Relaxed crystal structures

Cs2Hg3Sn2S8 (P-1), relaxed in r2SCAN+rVV10:
{"group": "P-1", "cell": {"a": 6.816, "b": 7.895, "c": 9.134, "alpha": 107.68, "beta": 92.71, "gamma": 109.5}, "sites": [["Cs", "2i", 0.3882, 0.5426, 0.7528], ["Hg", "1a", 0, 0, 0], ["Hg", "2i", 0.1657, 0.9134, 0.6218], ["Sn", "2i", 0.2428, 0.8329, 0.238], ["S", "2i", -0.0075, 0.6985, -0.0034], ["S", "2i", 0.1661, 0.6363, 0.3978], ["S", "2i", 0.2268, 0.1364, 0.3842], ["S", "2i", 0.4249, 0.138, 0.8507]]}

Sr4SnS5 (I4/m), relaxed in r2SCAN+rVV10:
{"group": "I4/m", "cell": {"a": 9.461, "c": 5.974}, "sites": [["Sn", "2a", 0, 0, 0], ["Sr", "8h", 0.3991, 0.2013, 0], ["S", "2b", 0, 0, 0.5], ["S", "8h", 0.2984, -0.0989, 0]]}
